Relaxed structures: amorphous SiO2/HfO2 with an oxide layer of 75% Ge and 25% Hg

Each slab has the added oxide between SiO2 below and HfO2 above. Learned potentials melted, quenched and relaxed it. DFT then relaxed only its middle, for up to 12 steps.

A slab (Ge6Hf24Hg2O110Si24), relaxed in r2SCAN:
166
Lattice="10.5 0 0 0 10.5 0 0 0 29" pbc="T T F"
O 7.487 4.775 5.243
O 4.785 4.361 5.352
O 6.222 2.207 5.515
O 2.153 3.563 5.712
O 9.976 4.324 5.676
O 9.567 6.902 5.708
Si 6.265 3.812 5.801
O 1.538 8.068 5.928
O 0.274 1.742 6.002
Si 8.825 5.439 6.005
O 9.984 9.557 6.097
O 6.051 10.086 6.075
O 8.296 1.01 6.168
Si 0.625 3.317 6.246
Si 3.409 4.463 6.235
O 2.889 5.972 6.256
O 4.306 8.141 6.332
Si 10.488 8.053 6.446
Si 6.728 1.001 6.499
Si 9.77 0.587 6.589
Si 2.859 7.511 6.696
Si 5.507 8.925 7.078
O 6.395 3.799 7.421
O 8.242 5.737 7.492
O 6.797 7.999 7.516
O 0.604 3.731 7.8
O 3.838 4.085 7.769
O 6.477 1.127 8.127
O 0.049 7.833 8.098
O 9.853 0.628 8.196
Si 7.15 6.618 8.309
O 2.609 7.785 8.28
Si 5.287 4.387 8.431
O 4.895 9.647 8.396
O 5.663 5.964 8.497
Si 1.257 8.089 9.107
Si 5.978 0.07 9.242
O 1.457 1.671 9.259
Si 1.001 3.229 9.309
Si 0.355 0.499 9.48
O 1.16 9.615 9.608
O 7.809 6.998 9.742
O 2.248 4.087 9.825
O 7.118 9.554 9.831
O 4.958 4.056 10.022
O 1.043 7.018 10.263
O 10.288 3.323 10.398
O 5.521 0.953 10.505
Si 7.349 8.211 10.701
O 10.014 0.774 10.841
Si 3.502 4.395 10.767
O 7.918 2.43 11.155
O 3.29 5.939 11.21
Si 9.48 2.232 11.368
O 5.982 7.743 11.469
Si 1.784 6.489 11.588
Hg 7.117 4.259 11.935
O 8.45 8.501 11.886
Si 5.855 0.722 12.082
O 3.442 3.538 12.113
O 0.905 5.385 12.332
Hg 9.338 5.507 12.282
O 4.888 9.921 12.37
O 1.937 7.808 12.514
O 7.334 0.262 12.612
Si 5.373 8.443 12.807
O 5.406 2.053 12.894
O 9.965 2.386 12.961
Si 7.961 9.377 13.178
O 2.915 1.297 13.331
Si 3.907 2.592 13.298
O 4.255 7.629 13.575
O 6.66 8.596 13.845
Si 2.676 7.819 13.938
O 9.091 9.502 14.332
Ge 3.187 0.189 14.646
Ge 9.645 2.899 14.602
O 2.269 9.245 14.597
O 7.861 3.032 14.654
O 3.925 3.323 14.737
O 10.315 4.463 14.945
O 2.208 6.599 14.869
O 4.851 10.319 14.892
O 10.236 1.822 15.899
Hf 1.095 5.539 16.009
O 7.102 5.516 15.971
O 2.858 1.056 16.1
Ge 7.143 3.82 16.052
Ge 8.708 9.514 16.055
O 7.435 0.233 16.304
O 4.52 7.765 16.332
Hf 5.696 9.261 16.256
O 7.528 8.177 16.382
Hf 3.604 2.737 16.608
O 5.769 2.834 16.746
O 1.921 3.817 16.887
O 0.019 6.909 16.899
O 9.835 9.645 17.309
O 8.165 3.217 17.379
O 5.328 0.222 17.732
Ge 10.489 1.818 17.659
Hf 7.191 6.61 17.723
O 2.211 6.005 17.839
Hf 7.012 1.476 17.928
O 5.371 5.493 17.899
Hf 3.964 6.962 18.021
O 1.446 0.995 18.09
O 8.874 5.524 18.085
O 3.285 8.937 18.235
O 8.973 1.199 18.442
O 5.83 8.044 18.527
Ge 10.139 6.965 18.625
O 3.68 3.249 18.728
O 0.099 3.29 18.767
O 8.541 7.806 18.931
Hf 1.966 4.425 19.056
Hf 8.653 4.034 19.328
O 0.438 8.44 19.327
Hf 9.097 9.747 19.324
Hf 1.816 10.001 19.393
O 6.835 2.876 19.497
Hf 5.31 4.256 19.494
Hf 5.155 9.694 19.46
O 3.388 8.308 19.613
O 7.086 0.042 19.69
O 7.07 5.462 19.845
O 0.226 5.684 19.802
O 3.639 5.548 19.912
O 0.101 0.348 20.049
O 3.585 0.398 19.964
O 1.849 4.394 21.543
O 5.352 4.391 21.541
O 8.846 4.393 21.54
O 1.853 9.644 21.547
O 5.347 9.642 21.541
O 8.848 9.642 21.544
O 1.849 1.671 21.739
O 5.347 1.67 21.74
O 8.849 1.669 21.737
O 1.85 6.922 21.737
O 5.349 6.919 21.735
O 8.85 6.921 21.738
Hf 0.099 0.558 22.028
Hf 3.598 0.556 22.029
Hf 7.097 0.557 22.025
Hf 0.098 5.809 22.025
Hf 3.599 5.807 22.024
Hf 7.098 5.807 22.024
Hf 1.849 3.144 23.128
Hf 5.348 3.144 23.128
Hf 8.848 3.145 23.125
Hf 1.851 8.393 23.13
Hf 5.349 8.394 23.125
Hf 8.849 8.394 23.128
O 0.096 4.441 23.499
O 3.6 4.439 23.499
O 7.099 4.441 23.502
O 7.099 7.248 23.549
O 0.098 9.69 23.503
O 3.602 9.689 23.505
O 7.096 9.69 23.5
O 0.098 1.999 23.552
O 3.597 1.998 23.554
O 7.099 1.999 23.55
O 0.1 7.248 23.552
O 3.6 7.246 23.55

A slab (Ge6Hf24Hg2O110Si24), relaxed in r2SCAN:
166
Lattice="10.5 0 0 0 10.5 0 0 0 29" pbc="T T F"
O 8.751 1.072 5.174
O 0.899 1.515 5.29
O 9.747 3.645 5.381
O 7.981 8.925 5.451
O 6.188 0.344 5.651
O 3.649 1.097 5.705
O 9.071 6.394 5.658
Si 9.928 2.061 5.761
Si 7.746 10.481 5.891
O 7.373 4.471 6.03
Si 8.949 4.845 6.163
Si 2.13 1.106 6.289
Si 8.864 7.868 6.333
O 10.311 8.581 6.412
Si 5.07 1.144 6.504
O 5.533 2.681 6.67
O 1.906 10.106 6.866
Si 6.373 3.944 7.181
O 9.815 1.931 7.39
O 2.064 2.247 7.422
O 8.029 0.079 7.497
O 5.334 5.141 7.521
Si 0.784 9.171 7.549
O 9.45 4.824 7.72
O 8.181 7.773 7.818
O 4.922 0.519 8.004
O 1.421 7.861 8.234
Si 9.256 0.728 8.329
O 7.304 3.575 8.474
O 10.433 10.126 8.561
O 3.167 4.187 8.671
Si 4.35 5.271 8.79
Si 2.384 2.801 8.886
O 3.718 6.763 8.869
Si 8.52 4.56 9.02
Si 7.914 7.556 9.396
Si 2.318 7.364 9.485
Si 4.717 0.899 9.564
O 7.976 5.963 9.598
O 3.457 1.879 9.668
O 9.191 1.282 9.845
O 1.062 2.613 9.8
O 5.239 4.887 10.064
O 9.459 4.046 10.196
O 6.502 7.922 10.151
O 8.998 8.472 10.221
O 5.947 1.618 10.379
O 2.293 8.703 10.366
O 4.404 10.065 10.407
O 1.756 6.269 10.546
Si 0.085 1.615 10.671
O 0.913 0.318 11.125
Si 1.513 9.4 11.593
Si 5.009 4.864 11.655
Si 9.877 3.992 11.755
Si 6.334 7.67 11.768
Si 9.156 8.729 11.83
Si 5.857 1.923 11.991
O 10.113 2.407 12.007
O 3.423 4.828 11.951
Si 2.026 5.654 12.043
Si 4.282 9.963 12.024
O 0.256 8.472 12.103
O 0.757 4.673 12.241
O 5.742 6.222 12.166
O 5.589 3.49 12.254
O 7.873 7.817 12.392
O 5.346 8.791 12.406
O 8.649 4.684 12.514
O 4.718 0.918 12.611
O 2.784 9.646 12.595
O 8.934 10.148 12.588
O 7.194 1.587 12.808
O 2.181 6.552 13.374
Ge 7.93 0.391 13.837
Ge 8.507 5.104 14.19
O 9.2 6.696 14.453
O 7.107 9.426 14.547
O 6.835 5.085 14.578
O 1.914 1.424 14.89
O 4.763 7.205 14.889
Ge 8.415 8.163 15.025
O 9.283 3.857 15.12
O 8.321 1.267 15.259
Hf 2.757 6.549 15.296
Hg 1.527 3.326 15.377
O 9.772 9.157 15.36
O 4.145 10.178 15.695
O 3.83 4.881 15.769
Hf 5.637 5.583 16.033
Hf 5.387 8.708 16.007
O 1.228 5.2 16.073
Ge 2.882 0.759 16.164
O 7.229 7.574 16.189
O 1.556 7.818 16.239
Hf 8.322 2.79 16.526
O 6.31 3.407 16.748
O 3.557 2.128 17.081
O 4.05 7.306 17.11
Hf 0.239 8.932 17.143
O 1.813 0.029 17.394
O 9.251 4.264 17.738
Ge 5.123 2.534 17.761
Hf 0.323 5.579 17.813
O 6.405 6.034 17.849
O 9.657 7.168 17.782
O 8.811 9.498 17.767
O 5.887 8.906 17.95
O 9.218 1.736 18.018
O 5.982 1.092 18.156
Hf 7.661 7.84 18.366
O 1.83 6.653 18.788
Ge 3.411 7.398 18.765
O 4.676 3.766 18.976
O 3.583 9.095 19.336
O 0.494 9.398 19.255
O 0.621 4.262 19.409
Hf 9.14 0.03 19.468
Hf 2.099 0.123 19.532
Hf 9.314 3.124 19.546
Hg 2.661 4.02 19.518
Hf 5.563 10.208 19.522
Hf 6.152 5.21 19.631
O 7.566 3.932 19.754
O 7.458 9.375 19.842
O 3.958 1.058 19.981
O 0.526 1.424 20.026
O 4.344 6.489 19.951
O 7.499 6.713 20.039
O 7.957 1.493 20.141
O 2.357 0.068 21.674
O 5.861 0.067 21.675
O 9.356 0.073 21.677
O 2.355 5.316 21.679
O 5.857 5.318 21.677
O 9.364 5.324 21.682
O 2.358 2.594 21.871
O 5.86 2.594 21.871
O 9.359 2.601 21.868
O 2.358 7.843 21.873
O 5.86 7.844 21.872
O 9.36 7.85 21.871
Hf 0.606 1.483 22.157
Hf 4.108 1.481 22.159
Hf 7.61 1.482 22.16
Hf 0.608 6.731 22.166
Hf 4.108 6.73 22.162
Hf 7.611 6.733 22.161
Hf 2.358 4.066 23.262
Hf 5.859 4.065 23.26
Hf 9.36 4.067 23.263
Hf 2.36 9.317 23.259
Hf 5.861 9.317 23.26
Hf 9.36 9.319 23.261
O 0.607 0.112 23.63
O 4.108 0.109 23.631
O 7.607 0.11 23.635
O 0.609 5.36 23.642
O 4.107 5.359 23.635
O 7.606 5.359 23.632
O 0.607 2.917 23.686
O 4.109 2.917 23.685
O 7.611 2.918 23.688
O 0.609 8.171 23.689
O 4.109 8.168 23.686
O 7.611 8.168 23.688

A slab (Ge6Hf24Hg2O110Si24), relaxed in r2SCAN:
166
Lattice="10.5 0 0 0 10.5 0 0 0 30" pbc="T T F"
O 8.5 3.417 5.318
O 6.526 1.433 5.837
Si 7.221 2.867 6.238
O 3.839 0.305 6.406
O 5.876 3.805 6.451
Si 9.366 3.855 6.708
Si 5.399 0.698 6.803
O 0.466 3.497 6.928
O 9.153 5.465 6.86
O 6.089 9.77 7.071
O 1.533 9.385 7.257
Si 2.679 0.043 7.554
O 8.234 2.994 7.59
O 3.312 3.668 7.551
O 7.688 7.738 7.648
O 1.906 1.447 7.786
Si 4.943 3.433 7.761
Si 1.785 3.06 7.853
O 5.182 1.82 7.993
Si 8.811 6.591 7.981
O 10.291 7.312 8.173
Si 6.584 8.789 8.238
Si 1.046 8.331 8.436
O 5.672 4.279 8.941
O 2.461 7.602 8.88
O 5.242 8.067 8.861
O 3.459 9.999 8.9
O 8.081 5.749 9.178
O 1.367 3.552 9.349
O 7.314 9.8 9.287
Si 3.756 8.474 9.432
O 0.505 9.265 9.65
Si 6.785 4.99 9.878
O 7.91 1.463 10.517
O 3.261 4.611 10.663
Si 7.906 10.368 10.696
Si 1.942 3.684 10.837
O 7.476 3.942 10.841
O 5.75 5.758 10.902
O 3.816 8.36 11.073
O 2.168 2.153 11.245
Si 0.323 9.411 11.217
O 9.389 10.138 11.316
Si 7.853 2.623 11.627
Si 4.47 5.044 11.653
O 0.072 7.893 11.744
O 6.935 9.779 11.845
O 0.957 4.326 11.943
O 1.584 10.209 11.873
O 4.188 0.984 12.208
Si 2.522 0.995 12.307
O 9.214 3.034 12.397
O 4.771 3.68 12.473
O 3.918 6.194 12.635
Si 4.051 7.803 12.605
O 6.732 2.077 12.663
Si 5.134 2.152 12.902
Si 10.176 4.243 12.938
O 9.563 5.74 12.945
Si 9.797 7.333 13.059
O 8.292 7.94 13.197
O 5.536 8.135 13.187
Si 6.969 8.888 13.187
O 2.93 8.335 13.682
O 2.144 1.389 13.835
O 0.304 7.899 14.203
O 4.919 1.944 14.472
O 10.481 3.781 14.464
O 9.58 0.631 14.591
O 7.04 9.739 14.576
Si 1.823 7.725 14.737
O 2.134 6.158 14.935
Hf 0.517 1.885 15.078
Ge 8.385 10.317 15.524
O 2.443 3.344 15.698
Hf 3.673 1.795 15.918
O 9.791 6.181 15.935
Ge 2.551 5.027 16.194
O 1.845 8.509 16.189
O 1.754 0.722 16.328
O 9.195 9.052 16.414
O 7.69 3.789 16.5
O 4.243 5.16 16.499
O 3.88 10.136 16.473
Hg 5.873 6.26 16.742
O 7.629 0.818 16.759
O 10.296 2.509 16.76
Hf 9.665 4.311 16.795
Ge 9.352 7.441 17.018
Si 2.302 9.849 16.994
O 5.129 2.245 17.136
Ge 6.861 2.415 17.151
O 1.279 5.126 17.417
O 7.747 6.771 17.469
Hg 5.379 9.8 17.767
O 10.068 7.116 18.649
O 2.118 9.886 18.611
O 9.391 4.454 18.806
O 7.153 2.178 18.854
O 2.592 1.973 19.01
O 3.011 7.361 18.959
O 6.837 9.684 19.052
O 9.733 9.704 19.093
O 6.235 4.668 19.203
O 5.965 7.046 19.242
O 10.202 1.661 19.312
O 3.279 4.909 19.347
Hf 1.479 6.081 19.267
Hf 7.898 5.84 19.407
Hf 8.384 0.613 19.519
Ge 1.325 0.973 19.725
Ge 4.701 5.912 19.888
Hf 2.92 8.666 20.524
Hf 3.107 3.197 20.587
Hf 6.46 3.18 20.649
Hf 9.966 3.307 20.635
O 8.147 7.397 20.628
Hf 9.859 8.498 20.571
O 4.789 2.184 20.704
O 1.155 7.528 20.733
Hf 6.258 8.562 20.687
O 1.023 4.794 20.808
O 4.639 9.801 20.933
O 8.276 2.106 20.983
O 1.3 10.119 20.966
O 1.27 2.26 21.105
O 8.214 4.692 21.079
O 4.46 7.292 21.078
O 8.165 9.903 21.14
O 4.831 4.669 21.195
O 2.945 3.572 22.738
O 6.442 3.575 22.74
O 9.948 3.579 22.736
O 2.947 8.823 22.729
O 6.446 8.827 22.733
O 9.946 8.829 22.737
O 2.948 0.85 22.931
O 6.448 0.854 22.926
O 9.948 0.855 22.923
O 2.946 6.097 22.925
O 6.447 6.102 22.928
O 9.945 6.106 22.934
Hf 1.193 4.987 23.22
Hf 4.696 4.983 23.219
Hf 8.197 4.989 23.221
Hf 1.196 10.237 23.215
Hf 4.698 10.237 23.215
Hf 8.198 10.238 23.216
Hf 2.947 2.321 24.322
Hf 6.447 2.32 24.321
Hf 9.948 2.322 24.318
Hf 2.947 7.571 24.312
Hf 6.447 7.573 24.316
Hf 9.947 7.576 24.322
O 1.195 1.172 24.744
O 4.7 1.174 24.743
O 8.198 1.172 24.744
O 1.193 3.614 24.694
O 4.692 3.616 24.698
O 8.199 3.614 24.691
O 1.199 6.425 24.745
O 4.697 6.424 24.739
O 1.199 8.866 24.688
O 4.696 8.865 24.687
O 8.196 8.868 24.689
O 8.194 6.426 24.75

A slab (Ge6Hf24Hg2O110Si24), relaxed in r2SCAN:
166
Lattice="10.5 0 0 0 10.5 0 0 0 29" pbc="T T F"
O 1.021 2.878 5.287
O 8.848 3.365 5.267
O 9.662 0.844 5.418
O 8.934 8.699 5.414
O 3.728 3.622 5.452
O 1.872 5.429 5.474
O 8.555 5.945 5.497
O 6.349 4.383 5.749
O 5.6 1.878 5.755
Si 10.038 2.383 5.807
Si 2.183 3.877 5.882
Si 7.954 4.515 6.013
O 3.03 7.819 6.101
Si 8.817 10.15 6.149
Si 5.149 3.364 6.201
Si 9.135 7.288 6.216
O 4.617 9.996 6.269
O 7.244 10.468 6.266
Si 1.817 6.752 6.429
O 0.26 7.228 6.394
Si 5.798 0.552 6.646
Si 4.233 8.568 6.936
O 5.679 7.827 7.131
O 10.024 2.492 7.435
O 2.139 3.711 7.503
O 8.171 4.303 7.628
O 8.223 7.359 7.575
O 9.385 9.998 7.65
O 4.959 3.397 7.828
O 2.187 6.271 7.94
O 5.723 0.973 8.228
Si 6.803 7.678 8.3
Si 9.48 3.697 8.377
O 3.749 8.803 8.45
O 1.15 9.013 8.448
O 0.044 4.913 8.479
Si 1.66 4.864 8.536
O 6.384 6.212 8.846
Si 10.202 9.527 8.932
Si 5.442 2.422 9.001
Si 2.495 8.754 9.424
O 6.837 8.81 9.428
O 9.119 2.796 9.733
O 6.45 3.544 9.677
O 10.426 0.435 9.78
Si 6.052 5.126 9.936
O 9.384 8.583 9.963
O 2.122 4.822 10.085
O 4.444 2.221 10.24
O 2.588 7.393 10.283
O 2.7 9.995 10.435
Si 9.297 1.349 10.494
O 4.554 5.403 10.496
Si 7.955 9.1 10.574
O 8.037 0.252 10.708
Si 3.049 5.934 10.871
O 7.093 5.457 11.136
Si 4.534 2.338 11.865
O 7.649 8.174 11.873
O 9.691 1.734 12.035
Si 2.955 10.429 11.961
O 4.35 0.738 12.224
O 1.761 0.983 12.318
O 5.979 2.978 12.492
O 3.341 3.211 12.458
Ge 6.984 4.456 12.535
O 2.92 6.164 12.478
O 5.213 7.82 12.736
O 8.619 3.979 12.819
O 2.683 9.171 12.922
Si 6.735 7.462 13.043
Ge 0.239 0.81 13.069
O 9.684 9.882 13.37
O 6.64 5.831 13.623
O 0.65 4.155 13.686
Hf 3.506 7.603 13.699
Si 9.639 4.54 13.943
Hf 2.4 3.209 14.179
O 9.388 6.126 14.403
O 7.23 8.237 14.393
Hg 8.071 0.278 14.5
O 0.589 1.567 14.617
O 3.483 1.596 14.755
O 3.798 4.365 14.922
Hg 10.326 8.308 15.121
O 4.445 9.36 15.159
O 2.094 7.716 15.254
O 9.009 3.939 15.372
O 4.788 7.03 15.616
Hf 6.153 8.559 15.998
O 6.576 0.208 16.095
Hf 4.264 0.647 16.113
Hf 5.012 5.16 16.123
Ge 9.012 5.528 16.188
O 1.822 2.97 16.431
O 9.806 10.116 16.5
Hf 0.784 1.189 16.611
O 10.483 6.44 16.637
O 7.726 6.76 16.641
O 2.385 10.354 16.789
Hf 2.85 8.395 16.91
O 6.306 4.63 17.568
O 4.725 8.894 17.604
O 9.712 1.842 17.674
O 4.312 2.011 17.676
O 3.8 5.224 17.674
O 7.518 8.823 17.786
Hf 8.238 0.342 17.923
O 8.884 4.854 17.856
O 7.192 2.126 17.987
Hf 2.514 3.583 18.222
Si 7.964 7.286 18.223
O 1.638 7.739 18.283
Ge 0.444 6.463 18.351
Ge 7.762 3.716 18.553
O 1.187 4.953 18.757
O 1.399 1.963 18.891
O 9.403 7.186 19.019
O 6.74 6.9 19.2
O 6.666 0.13 19.301
Hf 5.197 5.364 19.344
Hf 5.45 1.824 19.353
Ge 10.246 1.924 19.517
Hf 5.448 8.975 19.468
O 9.338 0.376 19.686
O 4.239 0.096 19.824
O 9.16 3.303 19.792
O 3.953 3.627 19.772
O 4.277 7.158 19.81
O 6.536 3.739 19.856
O 10.484 1.886 21.449
O 5.236 1.889 21.468
O 5.234 5.388 21.468
O 10.484 5.381 21.452
O 5.237 8.883 21.467
O 10.484 8.887 21.45
O 7.955 5.384 21.646
O 7.956 8.882 21.643
O 2.708 1.885 21.655
O 7.955 1.882 21.652
O 2.71 5.382 21.658
O 2.711 8.887 21.657
Hf 3.825 0.136 21.95
Hf 9.073 0.133 21.929
Hf 9.073 3.634 21.93
Hf 9.075 7.133 21.93
Hf 3.826 3.633 21.954
Hf 3.827 7.135 21.951
Hf 1.232 1.883 23.038
Hf 6.491 1.881 23.05
Hf 1.236 5.38 23.04
Hf 6.492 5.383 23.047
Hf 1.236 8.884 23.038
Hf 6.493 8.88 23.045
O 5.196 0.136 23.422
O 10.44 0.139 23.404
O 5.197 3.637 23.427
O 10.441 3.633 23.405
O 5.196 7.135 23.427
O 10.443 7.134 23.405
O 2.381 0.134 23.471
O 7.639 0.127 23.464
O 2.384 3.631 23.475
O 7.64 3.634 23.463
O 2.382 7.133 23.467
O 7.64 7.133 23.461

A slab (Ge6Hf24Hg2O110Si24), relaxed in r2SCAN:
166
Lattice="10.5 0 0 0 10.5 0 0 0 29" pbc="T T F"
O 0.058 4.29 5.109
O 0.013 8.662 5.101
O 9.067 2.102 5.217
O 8.322 10.027 5.18
O 1.52 6.485 5.351
O 8.272 7.332 5.375
O 2.578 8.879 5.441
O 6.614 1.457 5.498
O 2.605 4.09 5.474
O 8.034 4.657 5.571
Si 9.26 3.594 5.778
Si 1.323 4.971 5.848
Si 1.286 8.006 5.829
Si 9.034 8.709 5.75
Si 8.101 0.973 5.853
O 4.821 10.1 5.864
O 4.25 2.17 5.958
O 4.728 7.453 5.995
O 4.949 4.838 6.296
Si 3.943 8.838 6.291
Si 5.319 1.043 6.354
Si 3.852 3.66 6.386
Si 8.076 6.075 6.378
Si 5.199 6.271 7.001
O 6.773 6.34 7.262
O 9.481 3.463 7.395
O 1.049 8.034 7.442
O 9.126 8.83 7.375
O 8.233 0.871 7.476
O 1.112 4.947 7.476
O 9.29 6.03 7.46
O 5.707 0.946 7.944
O 3.523 3.583 7.946
O 3.565 8.89 7.87
Si 10.117 4.784 8.099
O 4.507 6.543 8.448
Si 10.39 8.672 8.377
O 0.514 10.152 8.641
Si 7.152 0.854 8.695
O 1.491 1.993 8.723
Si 3.467 7.664 9.031
Si 2.747 2.985 9.195
O 7.365 9.82 9.336
O 2.1 6.822 9.528
Si 0.596 0.951 9.563
O 10.374 5.133 9.661
O 9.731 1.768 9.799
O 9.681 8.339 9.804
O 7.247 1.841 9.952
O 4.014 2.312 9.983
O 2.242 4.205 10.132
Si 1.363 5.548 10.281
O 3.952 8.315 10.426
Si 8.333 9.112 10.467
Si 8.566 1.528 10.892
Hg 6.063 5.035 10.871
O 1.081 0.582 11.043
O 7.693 7.948 11.369
O 8.689 10.464 11.374
O 3.72 0.281 11.537
Si 4.2 1.824 11.493
O 1.055 5.849 11.857
O 8.594 2.636 12.023
Si 3.663 8.249 12.02
Hg 8.577 6.326 12.199
Ge 2.148 0.218 12.339
O 5.636 1.848 12.316
O 3.127 2.61 12.4
O 3.305 6.74 12.481
O 2.304 9.002 12.594
O 5.048 8.553 12.818
Si 2.01 6.07 13.188
O 9.363 4.827 13.334
Si 8.685 3.357 13.465
O 1.395 1.152 13.661
O 2.544 4.752 13.931
Ge 5.391 1.379 13.987
O 7.158 3.656 14.005
O 3.923 0.49 14.243
O 5.291 6.225 14.232
Si 5.448 7.846 14.218
Hf 2.617 2.818 14.302
O 1.275 6.994 14.337
O 9.268 2.252 14.467
O 7.071 8.101 14.457
O 6.744 0.562 14.646
O 4.715 2.885 14.874
Hf 5.96 4.635 15.087
Hf 0.141 1.129 15.34
O 0.878 3.262 15.301
O 4.519 8.476 15.387
O 1.312 9.672 15.512
O 9.198 10.287 15.524
Ge 0.766 7.984 15.674
Ge 7.878 7.614 15.922
O 9.609 7.429 15.958
Hf 3.411 9.989 16.025
Ge 7.613 0.158 16.111
O 2.656 1.563 16.211
O 7.181 5.988 16.241
O 4.974 0.494 16.948
O 5.735 3.919 17.007
O 7.398 9.001 16.992
Hf 4.257 2.438 17.204
Hf 0.826 3.674 17.174
O 2.867 4.029 17.185
O 1.701 7.736 17.169
O 7.577 1.478 17.25
O 0.033 1.823 17.316
O 9.148 4.306 17.738
O 0.866 5.517 18.062
O 3.317 9.371 18.056
Hf 6.538 5.393 18.199
O 4.811 6.201 18.329
O 9.451 10.269 18.431
Hf 2.893 5.678 18.534
O 7.955 6.87 18.604
Hf 8.967 1.626 18.66
Ge 1.634 8.642 18.794
O 9.78 3.676 18.942
O 4.226 1.801 19.049
Hf 8.396 8.865 19.116
Hf 4.744 10.421 19.054
Hf 9.712 5.884 19.235
O 10.353 7.828 19.172
O 6.796 10.263 19.419
O 7.158 4.142 19.596
O 1.4 10.159 19.606
O 2.655 4.322 19.84
O 2.35 7.282 19.791
O 8.531 1.469 20.66
O 3.854 9.961 20.842
O 0.636 1.947 20.905
O 0.341 5.265 20.966
O 8.609 6.247 21.093
O 8.781 9.077 21.149
O 5.192 5.461 21.209
O 6.097 8.835 21.29
Hf 1.986 0.284 21.49
Hf 1.7 3.63 21.455
Hf 6.684 3.942 21.476
Hf 7.126 0.181 21.558
O 5.989 2.02 21.631
Hf 1.592 6.891 21.712
O 1.134 8.86 21.827
O 3.013 2.18 21.982
Hf 7.263 7.364 22.238
Hf 9.683 1.865 22.401
O 8.317 3.361 22.522
O 2.628 5.086 22.461
Hf 9.472 5.173 22.618
Hf 4.471 9 22.693
O 7.194 5.436 22.924
O 3.175 7.414 22.919
Hf 9.856 9.144 22.859
O 0.504 0.416 23.011
O 0.28 3.554 23.043
Hf 4.482 5.673 23.024
O 8.506 0.322 23.066
Hf 4.599 1.771 23.064
O 0.055 6.833 23.104
O 3.277 0.063 23.223
O 5.79 0.081 23.184
O 4.929 3.721 23.538
O 5.56 7.386 23.457
O 8.322 8.122 23.631
